Relaxed structures from a DFT study of interstitial H near the interface of monoclinic HfO2(001) on amorphous SiO2

They can include metastable forms and reference structures, such as a clean host or a free molecule. Learned potentials proposed many of the starting structures, and made any amorphous part.

A periodic cell (HHf50O178Si39, charge +1), relaxed in HSE06:
268
Lattice="11.4649 0 0 0.1224 11.5557 0 0 0 26.6217" pbc="T T T"
O 10.499 1.837 0.102
O 0.531 4.087 0.063
O 2.888 8.654 0.1
O 7.945 8.835 0.101
O 3.472 11.341 0.105
O 6.177 4.318 0.201
O 1.202 6.747 0.217
O 2.784 2.302 0.529
O 9.656 5.306 0.513
O 0.595 9.316 0.51
O 7.45 0.28 0.618
Hf 5.692 11.398 0.675
O 5.451 7.002 0.778
Hf 3.526 6.8 0.989
Hf 10.006 9.021 0.978
Hf 0.77 2.236 1.233
Hf 7.858 4.532 1.256
Hf 9.132 0.783 1.396
Hf 4.642 3.153 1.457
Hf 0.151 5.597 1.595
Hf 2.406 10.105 1.564
Hf 6.819 8.008 1.675
O 1.198 0.324 1.781
O 8.319 2.72 1.769
O 3.62 4.896 1.762
O 5.85 9.737 1.88
O 10.637 7.355 2.003
O 5.445 1.439 2.378
O 10.122 10.693 2.396
O 7.766 6.156 2.453
O 0.91 3.781 2.551
O 3.287 8.359 2.575
O 10.812 1.749 2.732
O 6.292 4.011 2.731
O 8.616 8.665 2.716
O 1.698 6.274 2.818
O 3.852 10.952 2.799
O 3.524 2.841 3.211
O 10.313 5.112 3.203
O 8.141 0.576 3.268
O 1.244 9.741 3.268
O 5.901 7.581 3.484
Hf 0.213 0.006 3.663
Hf 7.133 2.297 3.681
Hf 2.605 4.626 3.723
Hf 9.503 6.979 3.721
Hf 4.84 9.348 3.76
Hf 3.966 1.03 4.059
Hf 1.771 7.943 4.147
Hf 8.663 10.31 4.101
Hf 10.853 3.356 4.164
Hf 6.309 5.684 4.174
O 1.933 0.787 4.416
O 8.844 3.051 4.482
O 4.322 5.379 4.47
O 6.655 10.038 4.451
O 11.234 7.552 4.568
O 5.866 1.327 5.031
O 10.544 10.563 5.041
O 1.304 3.644 5.104
O 8.215 5.938 5.101
O 3.649 8.259 5.161
O 11.153 1.478 5.331
O 6.597 3.787 5.346
O 2.074 6.077 5.407
O 8.961 8.392 5.365
O 4.385 10.732 5.351
O 3.592 2.055 5.894
O 10.492 4.39 5.946
O 1.365 8.977 5.918
O 8.281 11.304 5.914
O 5.956 6.59 6.032
Hf 1.59 1.741 6.297
Hf 8.477 4.061 6.341
Hf 6.288 10.962 6.306
Hf 3.931 6.359 6.385
Hf 10.852 8.624 6.352
Hf 9.903 0.424 6.718
Hf 5.318 2.757 6.722
Hf 0.77 5.069 6.802
Hf 7.699 7.351 6.792
Hf 3.108 9.659 6.761
O 2.142 11.451 7.042
O 8.965 2.241 7.118
O 4.369 4.537 7.136
O 6.715 9.125 7.095
O 11.319 6.861 7.235
O 10.878 10.279 7.64
O 6.204 1.05 7.651
O 1.649 3.353 7.711
O 8.569 5.654 7.754
O 4.001 7.956 7.764
O 0.102 1.288 7.944
O 4.787 10.516 7.931
O 7.015 3.626 7.973
O 2.449 5.913 8.034
O 9.354 8.193 8.026
O 8.823 0.083 8.51
O 4.279 2.433 8.528
O 2.01 9.303 8.507
O 11.155 4.709 8.61
O 6.666 7.035 8.665
Hf 7.909 1.874 8.901
Hf 5.668 8.806 8.947
Hf 1.088 11.116 8.883
Hf 3.324 4.209 8.98
Hf 10.229 6.514 9.074
Hf 4.698 0.598 9.291
Hf 0.158 2.895 9.381
Hf 7.098 5.208 9.437
Hf 9.376 9.831 9.365
Hf 2.489 7.553 9.465
O 2.704 0.263 9.664
O 7.39 9.538 9.725
O 9.635 2.44 9.858
O 5.095 4.894 9.856
O 0.527 7.097 9.923
O 6.586 0.849 10.247
O 11.257 10.139 10.198
O 2.022 3.185 10.305
O 8.965 5.372 10.38
O 4.43 7.741 10.386
O 0.465 0.997 10.548
O 7.335 3.294 10.521
O 5.138 10.232 10.512
O 2.837 5.606 10.633
O 9.694 7.916 10.723
O 4.316 1.625 11.063
O 2.112 8.827 11.107
O 8.97 10.952 11.132
O 11.251 3.869 11.248
Hf 2.319 1.215 11.535
O 6.718 6.119 11.504
Hf 9.215 3.625 11.585
Hf 4.711 5.922 11.63
Hf 7.06 10.463 11.606
Hf 0.114 8.243 11.717
Hf 6.127 2.202 11.795
Hf 10.756 11.532 11.837
Hf 3.856 9.466 11.903
Hf 1.553 4.594 12.038
O 3.017 11.138 12.334
Hf 8.405 7.034 12.399
O 7.517 8.761 12.372
O 5.011 3.864 12.483
O 1.462 6.864 12.574
O 11.011 9.831 12.703
O 9.634 1.652 12.788
O 7.204 0.674 12.872
O 2.546 2.895 12.852
O 7.615 3.071 13.033
O 4.008 7.697 12.989
O 9.342 4.947 13.076
O 5.451 10.517 13.083
O 0.691 0.648 13.155
O 10.479 7.068 13.175
O 3.285 5.384 13.27
Si 4.001 3.121 13.549
O 4.782 1.611 13.597
Si 8.248 1.706 13.642
O 0.461 4.772 13.647
Si 2.718 6.877 13.59
Si 10.578 5.577 13.936
Si 5.032 0.062 14.236
O 1.602 9.821 14.266
O 8.062 6.926 14.368
Si 0.824 11.278 14.473
O 3.92 3.54 15.06
O 2.309 7.405 15.062
O 10.782 11.009 15.057
O 3.917 11.072 15.072
O 8.201 1.68 15.262
O 6.14 0.253 15.381
O 10.4 5.371 15.532
Si 1.619 8.797 15.536
O 8.97 9.091 15.562
O 1.505 0.4 15.725
Si 8.223 7.651 15.783
O 11.541 8.64 15.959
Si 10.355 9.761 16.012
Si 6.897 1.384 16.234
Si 2.899 11.126 16.307
O 6.01 2.737 16.443
O 6.77 7.855 16.432
Si 4.621 3.584 16.502
O 2.465 9.594 16.675
O 4.798 5.151 16.824
O 9.022 6.868 16.984
Si 10.25 5.829 17.073
O 3.537 2.959 17.51
O 10.236 10.31 17.508
O 3.408 0.317 17.576
O 0.145 6.548 17.57
O 7.216 0.769 17.692
O 4.576 7.705 17.674
Si 6.084 8.312 17.801
O 6.32 9.897 17.893
Si 4.196 6.15 17.953
O 2.615 5.991 18.114
O 10.018 4.658 18.212
Si 3.081 1.69 18.376
O 1.509 1.714 18.706
Si 7.043 11.083 18.719
Si 1.197 6.356 18.77
Si 10.07 10.58 19.075
O 6.655 7.686 19.201
O 4.936 5.687 19.313
O 10.753 0.366 19.444
O 8.476 10.692 19.379
O 1.326 7.701 19.635
O 3.983 1.731 19.699
Si 10.715 4.363 19.677
O 0.656 5.165 19.718
Si 0.391 1.461 19.851
O 10.751 9.38 19.929
O 5.968 11.403 19.879
O 11.019 2.822 20.001
Si 6.138 6.434 20.074
O 7.364 5.428 20.321
Si 0.729 8.907 20.497
O 1.825 10.109 20.46
Si 4.822 0.784 20.689
O 9.792 4.854 20.918
O 1.189 0.99 21.204
O 5.82 1.71 21.548
Si 8.328 4.996 21.538
O 5.511 6.824 21.532
Si 2.203 11.227 21.58
O 3.807 11.537 21.554
O 5.234 4.195 22.035
O 0.553 8.472 22.055
O 7.756 3.584 22.156
Si 6.259 2.992 22.389
Si 5.055 5.702 22.598
O 8.297 6.179 22.677
O 1.726 10.603 23.024
O 3.564 5.84 23.14
Si 0.761 9.328 23.405
O 6.084 2.48 23.932
O 6.02 5.829 23.907
Si 7.418 6.615 23.971
O 10.795 9.804 23.969
O 7.136 8.171 24.244
O 10.146 0.695 24.332
O 11.242 2.985 24.423
O 1.738 4.645 24.387
O 8.294 10.414 24.493
O 3.554 1.443 24.62
Si 3.231 5.179 24.583
O 1.353 8.404 24.597
O 10.741 5.504 24.758
Si 9.821 10.762 24.8
Si 4.827 2.433 24.92
O 4.192 3.912 24.972
Si 0.348 4.35 25.073
Si 11.1 1.61 25.206
O 8.168 6.029 25.298
Si 7.289 9.417 25.286
O 1.138 1.082 25.682
O 3.478 6.203 25.747
O 5.958 10.2 25.711
Si 9.712 6.226 25.759
Si 2.764 1.098 25.994
O 10.159 7.726 26.006
H 5.877 4.864 26.085
Si 1.392 8.228 26.192
O 5.245 1.897 26.414
O 9.969 10.768 26.424

A periodic cell (HHf50O178Si39, net moment 1 μB), relaxed in HSE06:
268
Lattice="11.4649 0 0 0.1224 11.5557 0 0 0 26.6217" pbc="T T T"
O 10.523 1.833 0.119
O 0.551 4.09 0.064
O 2.88 8.668 0.087
O 7.949 8.828 0.082
O 3.477 11.351 0.094
O 1.202 6.758 0.227
O 6.224 4.359 0.357
O 2.777 2.312 0.5
O 9.696 5.353 0.5
O 0.596 9.329 0.523
O 7.469 0.237 0.608
O 5.426 7.075 0.728
Hf 5.703 11.419 0.685
Hf 3.526 6.811 0.971
Hf 10.006 9.024 0.98
Hf 0.792 2.248 1.242
Hf 9.135 0.766 1.404
Hf 4.688 3.189 1.446
Hf 7.972 4.522 1.46
Hf 0.141 5.601 1.589
Hf 2.413 10.114 1.559
Hf 6.807 8.016 1.66
O 1.213 0.332 1.782
O 8.309 2.618 1.799
O 3.587 4.915 1.753
O 5.861 9.764 1.894
O 10.643 7.369 2.02
O 5.433 1.423 2.356
O 10.152 10.693 2.402
O 7.747 6.264 2.478
O 0.896 3.8 2.556
O 3.278 8.362 2.567
O 10.836 1.751 2.748
O 8.622 8.696 2.713
O 6.14 3.992 2.76
O 1.671 6.28 2.841
O 3.847 10.952 2.803
O 3.497 2.838 3.189
O 10.23 5.079 3.152
O 8.136 0.553 3.274
O 1.251 9.746 3.271
O 5.863 7.579 3.466
Hf 0.23 0.011 3.664
Hf 7.188 2.35 3.655
Hf 2.625 4.633 3.705
Hf 9.492 6.995 3.715
Hf 4.848 9.35 3.752
Hf 3.992 1.05 4.031
Hf 6.345 5.663 4.146
Hf 1.773 7.947 4.138
Hf 8.673 10.321 4.098
Hf 10.867 3.358 4.166
O 1.954 0.787 4.42
O 4.334 5.377 4.478
O 6.665 10.027 4.465
O 8.906 2.969 4.564
O 11.236 7.545 4.578
O 5.881 1.348 5.024
O 10.556 10.569 5.048
O 1.318 3.65 5.104
O 8.242 5.943 5.12
O 3.65 8.265 5.158
O 11.183 1.479 5.345
O 6.64 3.802 5.356
O 2.087 6.088 5.417
O 8.967 8.397 5.368
O 4.396 10.738 5.352
O 3.612 2.076 5.882
O 10.515 4.429 5.934
O 1.371 8.99 5.918
O 8.295 11.316 5.925
O 5.976 6.602 6.019
Hf 1.618 1.747 6.285
Hf 8.507 4.066 6.342
Hf 10.863 8.631 6.345
Hf 6.301 10.976 6.291
Hf 3.957 6.363 6.364
Hf 9.92 0.435 6.712
Hf 5.342 2.761 6.699
Hf 3.122 9.665 6.745
Hf 0.793 5.08 6.79
Hf 7.709 7.354 6.781
O 2.163 11.458 7.048
O 4.395 4.545 7.138
O 6.732 9.135 7.1
O 9.013 2.26 7.159
O 11.342 6.873 7.245
O 10.893 10.291 7.643
O 6.227 1.063 7.652
O 1.666 3.366 7.71
O 8.588 5.666 7.769
O 4.018 7.967 7.759
O 4.803 10.528 7.93
O 0.126 1.295 7.952
O 7.038 3.633 7.978
O 2.471 5.921 8.036
O 9.371 8.201 8.027
O 8.838 0.09 8.515
O 4.291 2.434 8.517
O 2.024 9.307 8.503
O 11.164 4.712 8.608
O 6.673 7.038 8.665
Hf 7.93 1.882 8.9
Hf 5.684 8.815 8.933
Hf 1.107 11.121 8.875
Hf 3.344 4.212 8.964
Hf 10.248 6.521 9.064
Hf 4.719 0.608 9.279
Hf 0.174 2.901 9.371
Hf 7.117 5.214 9.427
Hf 2.508 7.559 9.447
Hf 9.393 9.84 9.354
O 2.725 0.262 9.668
O 7.408 9.539 9.727
O 9.656 2.437 9.879
O 5.113 4.895 9.857
O 0.547 7.104 9.923
O 11.272 10.141 10.198
O 6.601 0.851 10.25
O 2.037 3.188 10.3
O 8.977 5.385 10.392
O 4.441 7.744 10.382
O 0.485 0.999 10.548
O 7.353 3.3 10.523
O 5.156 10.236 10.509
O 2.853 5.608 10.63
O 9.711 7.921 10.723
O 4.333 1.638 11.058
O 2.127 8.842 11.101
O 8.986 10.959 11.133
O 11.269 3.881 11.247
Hf 2.339 1.219 11.524
O 6.732 6.13 11.504
Hf 9.233 3.633 11.581
Hf 4.727 5.931 11.618
Hf 7.078 10.464 11.599
Hf 0.133 8.257 11.705
Hf 6.145 2.208 11.788
Hf 10.771 11.541 11.828
Hf 3.868 9.475 11.892
Hf 1.572 4.6 12.023
O 3.04 11.149 12.342
Hf 8.426 7.037 12.377
O 7.543 8.766 12.373
O 5.029 3.868 12.485
O 1.48 6.88 12.568
O 11.033 9.844 12.704
O 9.651 1.654 12.797
O 2.56 2.901 12.843
O 7.218 0.679 12.874
O 7.631 3.077 13.034
O 4.022 7.714 12.989
O 9.366 4.949 13.081
O 5.471 10.516 13.082
O 0.703 0.657 13.153
O 10.499 7.077 13.168
O 3.305 5.396 13.264
Si 4.015 3.121 13.538
O 4.795 1.612 13.593
Si 8.262 1.711 13.64
O 0.49 4.785 13.644
Si 2.735 6.887 13.581
Si 10.604 5.588 13.926
Si 5.045 0.064 14.227
O 1.618 9.825 14.264
O 8.076 6.925 14.354
Si 0.834 11.28 14.463
O 3.92 3.531 15.053
O 2.325 7.409 15.059
O 10.795 11.011 15.058
O 3.932 11.072 15.069
O 8.209 1.688 15.263
O 6.147 0.259 15.38
O 10.431 5.389 15.525
Si 1.634 8.8 15.53
O 8.984 9.087 15.56
O 1.516 0.403 15.718
Si 8.23 7.649 15.766
O 0.091 8.642 15.953
Si 10.369 9.759 16.006
Si 6.904 1.391 16.229
Si 2.909 11.13 16.297
O 6.015 2.744 16.441
O 6.774 7.862 16.41
Si 4.623 3.588 16.49
O 2.475 9.599 16.672
O 4.793 5.161 16.796
O 9.013 6.857 16.974
Si 10.255 5.835 17.063
O 3.544 2.969 17.507
O 10.247 10.306 17.504
O 3.419 0.324 17.566
O 0.129 6.577 17.584
O 4.578 7.715 17.647
O 7.222 0.775 17.688
Si 6.089 8.315 17.781
Si 4.19 6.161 17.923
O 6.333 9.898 17.882
O 2.607 6.01 18.082
O 10.036 4.648 18.187
Si 3.091 1.695 18.369
O 1.519 1.718 18.697
Si 7.051 11.085 18.711
Si 1.198 6.368 18.765
Si 10.081 10.581 19.069
O 6.652 7.68 19.178
O 4.921 5.689 19.282
O 10.763 0.369 19.435
O 8.486 10.695 19.371
O 1.339 7.704 19.641
O 3.994 1.734 19.69
Si 10.724 4.364 19.658
O 0.667 5.164 19.701
Si 0.402 1.464 19.844
O 10.764 9.384 19.925
O 5.973 11.4 19.868
O 11.029 2.824 19.991
Si 6.129 6.425 20.047
O 7.351 5.409 20.272
Si 0.742 8.913 20.5
O 1.838 10.116 20.454
Si 4.836 0.791 20.683
O 9.788 4.865 20.881
O 1.201 0.994 21.194
O 5.844 1.72 21.523
Si 8.322 5.014 21.499
O 5.5 6.819 21.499
O 3.819 11.546 21.547
Si 2.215 11.232 21.579
O 5.24 4.197 22.014
O 7.764 3.605 22.137
O 0.564 8.481 22.055
Si 6.27 3.002 22.377
Si 5.067 5.704 22.586
O 8.287 6.233 22.59
O 1.737 10.608 23.017
O 3.578 5.831 23.134
Si 0.759 9.341 23.408
O 6.093 2.48 23.91
O 6.057 5.843 23.866
Si 7.444 6.655 23.921
O 10.789 9.833 23.938
O 7.125 8.204 24.206
O 10.134 0.712 24.341
O 11.232 2.995 24.435
O 1.776 4.585 24.381
O 8.292 10.426 24.49
O 3.567 1.462 24.612
Si 3.25 5.171 24.584
O 1.34 8.421 24.601
O 10.807 5.537 24.753
Si 9.817 10.773 24.799
Si 4.847 2.44 24.919
O 4.247 3.934 24.981
Si 0.373 4.35 25.075
Si 11.103 1.615 25.216
O 8.24 6.077 25.198
Si 7.281 9.426 25.28
O 1.144 1.066 25.645
O 3.448 6.222 25.726
Si 9.747 6.248 25.741
O 5.952 10.206 25.708
Si 2.764 1.106 25.981
O 10.199 7.752 25.998
H 6.091 4.753 26.111
Si 1.379 8.239 26.2
O 5.279 1.912 26.401
O 9.983 10.762 26.416

A periodic cell (HHf50O178Si39, charge -1), relaxed in HSE06:
268
Lattice="11.4649 0 0 0.1224 11.5557 0 0 0 26.6217" pbc="T T T"
O 10.514 1.848 0.133
O 0.604 4.08 0.073
O 2.834 8.645 0.11
O 7.939 8.932 0.129
O 3.442 11.319 0.076
O 1.127 6.767 0.238
O 6.132 4.16 0.335
H 7.547 6.455 0.431
O 2.798 2.293 0.528
O 9.695 5.26 0.466
O 0.553 9.336 0.525
O 7.441 0.266 0.645
Hf 5.685 11.341 0.699
O 5.247 7.067 0.935
Hf 3.371 6.75 1.039
Hf 9.95 9.031 0.977
Hf 0.802 2.245 1.238
Hf 7.726 4.625 1.246
Hf 9.096 0.843 1.42
Hf 4.743 3.187 1.408
Hf 0.087 5.586 1.593
Hf 6.854 7.822 1.62
Hf 2.399 10.11 1.556
O 1.198 0.325 1.788
O 8.309 2.735 1.824
O 3.571 4.846 1.786
O 5.88 9.675 1.862
O 10.592 7.351 2.017
O 5.48 1.452 2.394
O 10.108 10.712 2.406
O 0.892 3.789 2.566
O 3.251 8.383 2.597
O 7.767 6.108 2.688
O 8.603 8.663 2.735
O 3.889 10.968 2.747
O 10.83 1.758 2.756
O 6.26 4.038 2.845
O 1.711 6.289 2.791
O 8.149 0.586 3.304
O 3.528 2.831 3.262
O 10.342 5.133 3.265
O 1.235 9.749 3.277
O 5.928 7.568 3.53
Hf 0.208 0.005 3.653
Hf 7.15 2.324 3.666
Hf 2.626 4.602 3.694
Hf 9.481 6.984 3.741
Hf 4.885 9.318 3.693
Hf 3.989 1.034 4.03
Hf 1.777 7.946 4.137
Hf 8.666 10.307 4.08
Hf 10.855 3.356 4.167
Hf 6.323 5.682 4.234
O 1.941 0.775 4.421
O 8.857 3.06 4.531
O 4.309 5.396 4.498
O 6.665 10.056 4.453
O 11.237 7.57 4.578
O 5.871 1.327 5.05
O 1.306 3.63 5.118
O 10.545 10.554 5.052
O 8.237 5.94 5.223
O 3.651 8.241 5.166
O 11.153 1.465 5.347
O 4.387 10.708 5.331
O 6.611 3.784 5.41
O 2.049 6.079 5.416
O 8.956 8.395 5.389
O 3.603 2.029 5.92
O 1.372 8.986 5.926
O 8.287 11.297 5.934
O 10.506 4.377 5.987
O 5.952 6.589 6.103
Hf 1.601 1.736 6.277
Hf 10.861 8.627 6.337
Hf 6.288 10.969 6.279
Hf 8.49 4.064 6.365
Hf 3.921 6.364 6.372
Hf 9.905 0.418 6.708
Hf 5.321 2.748 6.716
Hf 3.124 9.659 6.729
Hf 0.778 5.066 6.789
Hf 7.71 7.349 6.815
O 2.144 11.444 7.048
O 8.978 2.234 7.149
O 4.355 4.526 7.142
O 6.713 9.126 7.104
O 11.314 6.858 7.246
O 6.215 1.052 7.669
O 1.654 3.357 7.724
O 10.882 10.282 7.652
O 8.581 5.652 7.827
O 4.004 7.966 7.776
O 4.787 10.527 7.929
O 0.113 1.29 7.955
O 7.026 3.627 8.008
O 2.453 5.924 8.042
O 9.36 8.196 8.042
O 8.835 0.085 8.529
O 4.288 2.432 8.549
O 2.014 9.302 8.506
O 11.165 4.712 8.64
O 6.677 7.044 8.709
Hf 7.917 1.871 8.902
Hf 5.672 8.812 8.932
Hf 1.098 11.111 8.867
Hf 3.326 4.206 8.964
Hf 10.238 6.514 9.07
Hf 4.712 0.597 9.281
Hf 0.166 2.891 9.371
Hf 7.108 5.208 9.448
Hf 2.496 7.561 9.444
Hf 9.385 9.835 9.355
O 2.715 0.255 9.671
O 7.396 9.549 9.725
O 9.643 2.44 9.882
O 5.097 4.896 9.863
O 0.536 7.11 9.927
O 11.262 10.133 10.207
O 6.592 0.842 10.262
O 2.025 3.176 10.311
O 8.965 5.395 10.442
O 4.425 7.739 10.396
O 7.345 3.293 10.542
O 5.143 10.229 10.512
O 0.472 0.991 10.55
O 2.833 5.598 10.635
O 9.7 7.923 10.729
O 4.324 1.619 11.072
O 2.115 8.843 11.107
O 8.974 10.951 11.144
O 11.259 3.864 11.264
Hf 2.328 1.207 11.52
O 6.71 6.114 11.523
Hf 9.225 3.623 11.594
Hf 4.708 5.927 11.618
Hf 7.068 10.453 11.598
Hf 0.122 8.259 11.702
Hf 6.135 2.198 11.794
Hf 10.759 11.534 11.827
Hf 3.855 9.467 11.894
Hf 1.562 4.587 12.021
Hf 8.418 7.018 12.358
O 7.53 8.748 12.361
O 3.029 11.142 12.354
O 5.011 3.852 12.494
O 1.465 6.883 12.573
O 11.023 9.842 12.715
O 9.635 1.643 12.81
O 2.542 2.886 12.845
O 7.203 0.668 12.886
O 7.614 3.068 13.05
O 4.007 7.714 13.002
O 9.361 4.927 13.105
O 5.462 10.499 13.088
O 0.686 0.65 13.157
O 10.485 7.066 13.16
O 3.29 5.392 13.267
Si 3.997 3.099 13.537
O 4.778 1.593 13.603
Si 2.719 6.883 13.584
Si 8.245 1.7 13.65
O 0.49 4.784 13.652
Si 10.602 5.585 13.925
Si 5.029 0.046 14.23
O 8.054 6.912 14.341
O 1.603 9.816 14.267
Si 0.815 11.269 14.461
O 3.884 3.503 15.052
O 2.31 7.4 15.065
O 3.92 11.044 15.073
O 10.78 11.001 15.069
O 8.187 1.678 15.276
O 6.125 0.248 15.389
O 10.44 5.411 15.528
Si 1.616 8.79 15.531
O 8.967 9.069 15.555
O 1.503 0.397 15.711
Si 8.196 7.637 15.749
O 11.536 8.626 15.946
Si 10.349 9.743 16.005
Si 6.877 1.383 16.236
Si 2.891 11.12 16.294
O 5.986 2.738 16.445
O 6.738 7.873 16.382
Si 4.591 3.58 16.485
O 2.446 9.595 16.679
O 4.745 5.16 16.765
O 8.954 6.83 16.963
Si 10.22 5.838 17.061
O 3.516 2.968 17.511
O 10.222 10.279 17.506
O 3.403 0.321 17.558
O 11.519 6.617 17.623
O 4.538 7.714 17.611
O 7.193 0.767 17.695
Si 6.053 8.304 17.761
Si 4.133 6.164 17.886
O 6.305 9.886 17.887
O 2.546 6.029 18.031
O 10.021 4.62 18.153
Si 3.067 1.687 18.366
O 1.493 1.7 18.688
Si 7.023 11.073 18.716
Si 1.157 6.374 18.765
O 6.604 7.645 19.147
Si 10.058 10.564 19.07
O 4.844 5.678 19.247
O 10.739 0.356 19.426
O 8.462 10.68 19.368
Si 10.695 4.348 19.633
O 3.968 1.725 19.685
O 0.641 5.147 19.68
O 1.325 7.692 19.663
Si 0.378 1.451 19.838
O 10.748 9.373 19.927
O 5.947 11.392 19.873
O 11.004 2.812 19.976
Si 6.066 6.391 20.015
O 7.276 5.352 20.2
Si 0.724 8.907 20.514
O 1.819 10.111 20.458
Si 4.817 0.795 20.687
O 9.736 4.861 20.824
O 1.177 0.986 21.187
Si 8.265 5.021 21.439
O 5.828 1.737 21.5
O 5.439 6.799 21.455
O 3.798 11.548 21.547
Si 2.196 11.229 21.585
O 5.203 4.196 22.032
O 7.732 3.625 22.121
O 0.541 8.482 22.065
Si 6.245 3.008 22.387
O 8.221 6.3 22.447
Si 5.044 5.713 22.593
O 1.717 10.607 23.018
O 3.572 5.864 23.175
Si 0.733 9.345 23.421
O 6.066 5.88 23.826
O 6.097 2.435 23.899
Si 7.479 6.632 23.872
O 10.764 9.846 23.936
O 10.141 0.728 24.344
O 7.211 8.166 24.271
O 1.809 4.499 24.35
O 11.189 3.026 24.456
O 8.279 10.452 24.486
O 3.551 1.457 24.596
Si 3.26 5.138 24.604
O 1.308 8.427 24.611
O 10.937 5.601 24.791
Si 9.804 10.795 24.809
Si 4.856 2.418 24.923
O 4.256 3.902 24.93
O 8.38 5.894 24.969
Si 0.416 4.349 25.085
Si 11.093 1.639 25.23
Si 7.298 9.436 25.3
O 1.142 1.112 25.667
Si 9.759 6.204 25.727
O 5.942 10.201 25.682
O 3.373 6.154 25.786
Si 2.78 1.108 25.983
O 10.107 7.732 26.015
Si 1.335 8.243 26.212
O 5.229 1.81 26.389
O 9.972 10.783 26.418
